Relaxed structures from a DFT study of the aqueous equilibrium [Ce(H2PO4)(H2O)7]²⁺ + H2O ⇌ [Ce(HPO4)(H2O)8]⁺ + H⁺; ligand, in any protonation state: phosphate

They can include metastable forms and fragments. Learned potentials proposed many of the starting structures.

A dissolved species (1 Ce, 16 H, 11 O and 1 P atoms, charge +2, doublet), relaxed in B3LYP-D4 in a continuum of water:
29
pbc="F F F"
Ce -0.541 -0.225 -0.423
O 2.995 0.849 1.166
P 1.701 1.676 1.654
O 1.177 1.179 2.96
O 2.213 3.172 1.888
O 0.771 1.609 0.466
O -0.904 -1.903 -2.35
O -1.148 -0.015 2.083
O -2.338 1.597 -0.677
O 0.116 -2.461 0.677
O -2.79 -1.454 0.03
O -0.072 1.033 -2.645
O 1.944 -0.735 -1.003
H 2.222 -1.662 -1.058
H 0.708 -3.041 0.172
H -3.351 -1.581 -0.752
H -0.797 -2.847 -2.151
H -1.37 -0.846 2.53
H -3.014 1.599 0.019
H 0.872 1.09 -2.862
H -2.004 2.508 -0.711
H -0.394 1.948 -2.678
H 2.583 3.605 1.099
H 2.504 -0.331 -0.31
H -0.364 0.354 2.561
H -0.631 -3.023 0.939
H -0.393 -1.749 -3.161
H 3.672 0.693 1.847
H -3.366 -1.041 0.692

A dissolved species (1 Ce, 14 H, 10 O and 1 P atoms, charge +2, doublet), relaxed in B3LYP-D4 in a continuum of water:
26
pbc="F F F"
Ce 0.34 0.081 -0.127
O -0.973 -0.224 1.991
P -2.18 -0.915 1.389
O -1.972 -1.012 -0.106
O -3.549 -0.219 1.79
O -2.483 -2.323 2.061
O 2.041 1.411 -1.54
O -1.252 1.939 -0.868
O 2.573 -0.433 1.051
O 0.959 2.123 1.335
O 0.009 -0.609 -2.573
O 0.739 -2.487 0.008
H 0.242 2.432 1.911
H -0.869 2.777 -1.172
H 3.16 -1.101 0.665
H 2.665 1.99 -1.074
H -0.716 -1.241 -2.707
H 0.103 -3.004 -0.511
H -3.615 0.717 1.533
H -1.923 1.703 -1.53
H 1.614 -2.81 -0.264
H 1.692 1.944 -2.272
H 1.259 2.91 0.853
H 0.775 -0.997 -3.027
H 3.139 0.33 1.247
H -1.779 -2.982 1.935

A dissolved species with 12 outer waters (1 Ce, 42 H, 24 O and 1 P atoms, charge +2, doublet), relaxed in B3LYP-D4 in a continuum of water:
68
pbc="F F F"
Ce -1.245 -0.796 -0.11
O -3.149 0.41 -0.921
P -3.369 1.746 -1.603
O -2.369 2.818 -0.926
O -2.788 1.538 -3.079
O -4.733 2.334 -1.603
O -0.798 -0.333 -2.715
O -0.106 1.568 -0.459
O 0.941 -1.965 -0.83
O -1.733 -2.7 1.568
O -2.245 -2.824 -1.276
O 0.443 -4.202 0.848
O 0.589 -0.541 1.765
O -2.294 0.237 1.98
H -2.027 -2.916 -2.241
H 0.097 -0.003 -2.887
H -1.502 -2.436 2.482
H 0.346 1.884 0.361
H -1.91 -0.024 2.83
H 1.733 -1.369 -0.735
H 0.778 0.418 1.915
H 0.914 -4.118 1.71
H -1.449 2.431 -0.783
H 0.76 -3.458 0.295
H 0.575 1.609 -1.171
H 0.939 -2.264 -1.753
H -2.396 1.225 2.007
H -1.411 0.386 -2.994
H 1.449 -0.942 1.562
H -1.039 -3.369 1.332
H -2.064 -3.687 -0.872
H -2.786 2.365 -3.666
O 3.768 -2.709 0.944
H 3.047 -3.35 0.837
H 3.62 -2.052 0.239
O 3.072 -0.319 -0.651
H 3.285 0.197 0.161
H 2.783 0.357 -1.303
O 3.588 -1.158 3.208
H 3.601 -1.789 2.447
H 2.696 -1.227 3.581
O -0.353 -1.918 3.899
H -0.487 -1.429 4.725
H 0.032 -1.278 3.252
O -2.286 5.274 -2.301
H -1.405 5.675 -2.245
H -2.249 4.487 -1.717
O -2.795 3.732 -4.5
H -2.077 3.775 -5.15
H -2.56 4.394 -3.8
O 3.684 1.081 1.684
H 3.709 0.32 2.322
H 4.545 1.521 1.748
O 1.975 1.69 -2.271
H 1.862 1.546 -3.225
H 2.441 2.539 -2.201
O -1.584 -2.681 -3.893
H -1.189 -1.814 -3.644
H -0.84 -3.233 -4.177
O 1.207 2.098 1.858
H 1.019 2.692 2.599
H 2.182 1.92 1.86
O 1.473 -3.952 3.413
H 0.872 -3.231 3.714
H 2.364 -3.577 3.479
O -2.647 2.919 1.898
H -2.603 3.049 0.928
H -1.902 3.428 2.254

A dissolved species with 12 outer waters (1 Ce, 42 H, 24 O and 1 P atoms, charge +2, doublet), relaxed in B3LYP-D4 in a continuum of water:
68
pbc="F F F"
Ce 0.15 -0.402 -0.181
O -1.811 0.765 -0.972
P -2.111 2.043 -1.725
O -1.111 3.187 -1.24
O -1.69 1.724 -3.238
O -3.502 2.589 -1.664
O 0.484 0.093 -2.814
O 1.177 1.999 -0.583
O 2.444 -1.327 -1.209
O -1.985 -1.355 1.088
O -0.563 -2.525 -1.446
O 0.797 -2.679 1.105
O 2.149 -0.03 1.572
O -0.532 1.173 1.832
H -0.388 -2.541 -2.418
H 1.339 0.55 -2.939
H -2.542 -0.594 1.38
H 1.461 2.466 0.242
H -0.237 0.729 2.663
H 2.994 -1.715 -0.494
H 2.599 0.824 1.484
H 0.285 -2.735 1.95
H -0.196 2.826 -1.054
H 0.41 -3.345 0.513
H 1.959 1.903 -1.174
H 2.459 -1.999 -1.929
H -1.514 1.231 1.909
H -0.211 0.716 -3.12
H 2.842 -0.724 1.505
H -1.683 -1.781 1.922
H -1.511 -2.768 -1.323
H -1.773 2.493 -3.882
O 3.487 -2.348 1.128
H 4.158 -2.927 1.518
H 2.607 -2.765 1.276
O -4.927 2.422 0.601
H -4.413 2.526 -0.245
H -5.002 3.317 0.965
O 3.052 1.085 -2.322
H 3.099 0.189 -1.911
H 3.923 1.276 -2.699
O -3.244 0.897 2.044
H -3.887 1.469 1.541
H -3.591 0.833 2.946
O -3.192 -2.94 -0.759
H -3.407 -3.816 -0.406
H -2.896 -2.409 0.02
O 1.516 1.359 6.024
H 2.313 1.023 6.464
H 1.759 2.252 5.732
O 0.673 -0.164 3.893
H 1.388 -0.163 3.218
H 1.002 0.361 4.661
O -1.88 3.702 -4.966
H -1.505 4.523 -4.609
H -2.807 3.92 -5.159
O 0.182 -2.322 -4.088
H 0.321 -1.389 -3.805
H 1.056 -2.738 -3.931
O -0.727 -2.383 3.321
H -0.246 -1.62 3.729
H -0.934 -3.007 4.032
O 2.651 -3.273 -3.186
H 3.454 -3.207 -3.727
H 2.664 -4.174 -2.826
O 1.423 3.104 1.872
H 0.602 2.571 1.988
H 1.139 4.029 1.904

A dissolved species with 12 outer waters (1 Ce, 40 H, 23 O and 1 P atoms, charge +2, doublet), relaxed in B3LYP-D4 in a continuum of water:
65
pbc="F F F"
Ce 0.508 -0.977 -0.787
O 0.952 -3.214 -1.44
P 0.268 -4.574 -1.446
O 0.107 -5.068 0.068
O -1.226 -4.355 -1.989
O 0.91 -5.667 -2.221
O 0.752 0.608 1.315
O 1.598 -2.187 1.25
O -0.103 -0.89 -3.247
O 2.673 -0.209 -1.756
O -0.859 1.179 -1.153
O -1.827 -2.064 -0.627
O 2.215 2.429 -2.227
H -1.838 -2.543 0.24
H 1.552 -3.149 1.126
H 3.319 -0.346 -1.017
H 0.333 0.101 2.05
H -1.017 -0.553 -3.447
H -0.897 1.577 -2.057
H 1.269 2.462 -2.438
H -2.52 -1.363 -0.577
H -0.409 -4.463 0.669
H 0.497 -0.378 -3.81
H -0.664 1.929 -0.549
H 2.304 2.922 -1.378
H 0.287 1.467 1.244
H 2.6 0.769 -1.915
H 1.01 -1.983 2.007
H -1.622 -3.515 -1.646
O -2.877 -0.144 2.426
H -3.044 0.03 1.47
H -3.036 0.702 2.87
O -2.571 0.132 -3.741
H -2.283 1.068 -3.69
H -3.091 -0.009 -2.933
O 0.011 -1.257 5.675
H 0.295 -2.126 6.001
H 0.725 -0.655 5.937
O 2.448 3.659 0.241
H 2.903 4.504 0.375
H 2.883 3.004 0.841
O -3.253 0.202 -0.298
H -4.05 0.58 -0.699
H -2.48 0.693 -0.673
O -1.169 2.559 -3.479
H -0.454 2.646 -4.127
H -1.17 3.4 -2.953
O -1.404 -3.481 1.646
H -2.103 -3.932 2.143
H -1.033 -2.793 2.249
O 4.068 -0.827 0.521
H 3.966 0.02 1.01
H 3.326 -1.372 0.852
O 3.283 1.554 1.756
H 2.368 1.176 1.736
H 3.489 1.699 2.693
O -1.068 4.657 -1.755
H -0.827 4.209 -0.915
H -1.91 5.101 -1.574
O -0.451 -1.239 2.967
H -1.342 -0.825 2.819
H -0.296 -1.243 3.942
O -0.191 3.215 0.563
H -0.591 3.646 1.333
H 0.759 3.503 0.53

A dissolved species with 12 outer waters (1 Ce, 40 H, 23 O and 1 P atoms, charge +2, doublet), relaxed in B3LYP-D4 in a continuum of water:
65
pbc="F F F"
Ce 0.574 0.293 0.119
O -0.213 -1.66 -1.06
P -0.991 -2.913 -0.728
O -0.079 -3.697 0.324
O -2.311 -2.497 0.079
O -1.409 -3.797 -1.859
O 0.901 1.316 2.511
O 1.253 -1.63 1.662
O 0.346 0.931 -2.393
O 2.802 -0.667 -0.772
O -0.958 2.405 0.006
O -1.641 -0.313 1.407
O 2.195 2.264 0.02
H -1.516 -0.268 2.386
H 0.857 -2.465 1.337
H 3.582 -0.414 -0.256
H 0.189 0.999 3.112
H -0.448 0.521 -2.827
H -0.813 2.9 -0.83
H 1.865 3.064 0.469
H -2.361 0.321 1.172
H -0.468 -4.543 0.705
H 0.227 1.903 -2.49
H -1.916 2.167 0.041
H 2.66 2.556 -0.805
H 0.79 2.292 2.426
H 2.973 -0.349 -1.692
H 1.208 -1.661 2.645
H -2.122 -1.734 0.704
O 3.562 2.871 -2.249
H 3.2 3.588 -2.792
H 3.385 2.047 -2.76
O 1.265 -1.541 4.422
H 1.526 -2.295 4.972
H 2.003 -0.881 4.466
O -0.139 3.642 -2.334
H -0.713 4.071 -2.989
H 0.605 4.25 -2.202
O 3.047 0.469 4.029
H 3.218 1.103 4.741
H 2.357 0.893 3.464
O -1.084 -5.924 1.306
H -1.878 -5.761 1.839
H -0.47 -6.374 1.909
O -0.958 -0.057 4.018
H -1.483 0.215 4.785
H -0.264 -0.678 4.346
O 2.841 0.427 -3.266
H 2.967 -0.015 -4.118
H 1.865 0.549 -3.142
O -3.441 1.355 0.239
H -4.276 1.717 0.57
H -3.667 0.697 -0.476
O 0.563 3.898 1.703
H -0.188 3.568 1.157
H 0.254 4.696 2.156
O -1.389 -2.696 -4.322
H -1.37 -3.141 -3.434
H -0.506 -2.838 -4.696
O -3.785 -0.572 -1.598
H -3.118 -0.411 -2.308
H -3.421 -1.322 -1.09
O -1.852 -0.159 -3.547
H -2.172 0.351 -4.307
H -1.659 -1.072 -3.898

A dissolved species (1 Ce, 15 H, 11 O and 1 P atoms, charge +1, doublet), relaxed in B3LYP-D4 in a continuum of water:
28
pbc="F F F"
Ce 0.314 -0.229 -0.519
O -1.488 3.596 1.818
P -1.461 2.008 1.477
O -0.575 1.823 0.22
O -0.787 1.37 2.685
O -2.875 1.535 1.193
O -2.282 -0.278 -0.767
O 2.161 1.325 -1.457
O 0.017 -0.029 -3.055
O 2.44 -1.719 -0.484
O -0.412 -2.654 -1.147
O 1.658 0.599 1.594
O -0.635 -1.256 1.718
H -0.505 -0.722 -3.491
H 2.075 -0.102 2.119
H -0.784 -0.449 2.269
H -1.165 -3.006 -0.647
H 2.727 0.976 -2.164
H 2.379 -2.545 0.022
H -2.644 0.334 -0.069
H -1.969 4.119 1.156
H 3.245 -1.282 -0.162
H 0.92 0.947 2.154
H -2.712 -1.134 -0.621
H 0.809 0.085 -3.605
H 0.286 -3.323 -1.056
H 2.773 1.668 -0.785
H -1.511 -1.654 1.603

A dissolved species (1 Ce, 13 H, 10 O and 1 P atoms, charge +1, doublet), relaxed in B3LYP-D4 in a continuum of water:
25
pbc="F F F"
Ce 0.435 0.422 -0.137
O -1.186 0.368 1.514
P -2.479 -0.454 1.775
O -3.657 0.386 2.171
O -2.162 -1.373 3.088
O -2.692 -1.405 0.592
O -1.737 0.068 -1.469
O -0.126 -2.096 0.065
O 2.512 -0.686 0.885
O 1.586 2.285 1.226
O 1.451 -0.555 -2.293
O 0.199 2.596 -1.472
H 0.011 -2.605 -0.749
H 1.923 2.032 2.101
H 0.883 -0.545 -3.081
H -2.248 -0.524 -0.852
H 2.716 -1.593 0.604
H -0.158 2.535 -2.372
H -1.418 -1.983 2.952
H 2.3 2.795 0.812
H 0.952 3.205 -1.528
H -1.111 -2.062 0.209
H -1.648 -0.423 -2.3
H 3.355 -0.206 0.845
H 2.299 -0.182 -2.584

A dissolved species (1 Ce, 11 H, 9 O and 1 P atoms, charge +1, doublet), relaxed in B3LYP-D4 in a continuum of water:
22
pbc="F F F"
Ce 0.095 0.358 0.157
O -1.042 -1.111 1.72
P -2.066 -1.708 0.734
O -1.89 -0.861 -0.547
O -1.405 -3.176 0.408
O -3.469 -1.896 1.216
O 0.479 2.039 2.073
O -1.422 2.324 -0.48
O 0.987 -1.968 -0.585
O 2.66 0.474 0.455
O 0.708 0.622 -2.323
H -0.308 2.343 2.555
H 3.203 0.335 -0.338
H 1.807 -2.241 -0.143
H 1.116 1.451 -2.619
H -2.024 2.186 -1.229
H 1.246 -0.087 -2.71
H -1.98 -3.748 -0.128
H 0.988 2.842 1.878
H 3.018 1.274 0.873
H -1.023 3.197 -0.624
H 0.321 -2.646 -0.344

A dissolved species (1 Ce, 9 H, 8 O and 1 P atoms, charge +1, doublet), relaxed in B3LYP-D4 in a continuum of water:
19
pbc="F F F"
Ce -0.164 -0.687 -0.596
O -1.314 -1.264 1.435
P -1.65 0.17 1.899
O -1.222 1.048 0.699
O -0.532 0.413 3.071
O -3.016 0.423 2.449
O 1.601 -0.314 1.254
O -2.181 -0.596 -2.15
O 1.926 -1.828 -1.581
O 0.937 1.381 -1.6
H -2.041 -0.673 -3.108
H 2.293 0.331 1.039
H 2.213 -1.54 -2.463
H 0.823 2.204 -1.097
H 1.159 0.031 2.057
H 2.728 -1.819 -1.034
H -0.649 1.25 3.55
H -2.795 0.148 -2.034
H 1.888 1.321 -1.788

A dissolved species (1 Ce, 13 H, 10 O and 1 P atoms, charge +1, doublet), relaxed in B3LYP-D4 in a continuum of water:
25
pbc="F F F"
Ce 0.508 0.367 -0.051
O -1.134 0.366 1.58
P -2.47 -0.392 1.812
O -3.637 0.513 2.079
O -2.271 -1.233 3.198
O -2.652 -1.411 0.68
O -1.648 -0.031 -1.42
O -0.08 -2.143 0.19
O 2.686 -0.846 0.554
O 1.833 2.079 1.322
O 1.298 -0.387 -2.392
O 0.013 2.568 -1.276
H 0.044 -2.677 -0.609
H 2.73 2.307 1.029
H 2.258 -0.401 -2.534
H -2.173 -0.596 -0.791
H 2.781 -1.773 0.281
H 0.762 3.117 -1.561
H -1.545 -1.876 3.151
H 1.395 2.928 1.496
H -0.575 2.509 -2.046
H -1.063 -2.092 0.338
H -1.527 -0.563 -2.22
H 3.535 -0.423 0.348
H 0.931 0.088 -3.155

A dissolved species (1 Ce, 15 H, 11 O and 1 P atoms, charge +1, doublet), relaxed in B3LYP-D4 in a continuum of water:
28
pbc="F F F"
Ce -0.096 0.488 -0.012
O 0.177 -1.398 -1.373
P 0.071 -2.927 -1.15
O -0.473 -3.2 0.254
O -0.623 -3.635 -2.282
O 1.613 -3.472 -1.056
O 0.811 2.928 0.28
O -2.134 -1.05 0.592
O 0.737 -1.282 1.714
O 2.477 0.434 -0.304
O -2.294 1.789 -0.429
O 0.086 1.451 -2.416
O -0.783 1.266 2.387
H -1.7 -1.942 0.56
H 0.325 -1.183 2.586
H 2.791 -0.468 -0.476
H 0.611 0.903 -3.022
H -0.093 1.232 3.068
H -3.012 1.651 0.21
H 1.287 3.315 -0.472
H 0.336 -2.108 1.323
H 0.453 2.346 -2.496
H 2.066 -3.463 -1.915
H 2.999 0.745 0.453
H -2.448 -0.94 1.502
H -2.214 2.752 -0.522
H 0.176 3.607 0.558
H -1.147 2.164 2.44

A dissolved species (1 Ce, 13 H, 10 O and 1 P atoms, charge +1, doublet), relaxed in B3LYP-D4 in a continuum of water:
25
pbc="F F F"
Ce 0.311 -0.042 0.301
O 1.288 1.032 -1.699
P 0.706 2.441 -1.452
O 0.13 2.353 -0.016
O -0.569 2.602 -2.453
O 1.602 3.605 -1.74
O -1.674 0.129 -1.444
O 0.947 0.238 2.789
O -0.763 -2.214 1.258
O -1.841 0.652 1.615
O 0.682 -1.982 -1.393
O 2.829 -0.53 0.562
H -1.182 1.848 -2.325
H -1.684 -0.587 -2.1
H -2.564 0.139 -1.058
H 0.224 0.155 3.431
H 1.678 -0.288 3.151
H -1.438 -2.09 1.943
H -1.151 -2.841 0.627
H -2.6 0.051 1.546
H -2.182 1.522 1.354
H -0.073 -2.575 -1.539
H 0.929 -1.664 -2.276
H 3.302 -0.721 -0.263
H 3.093 -1.231 1.18
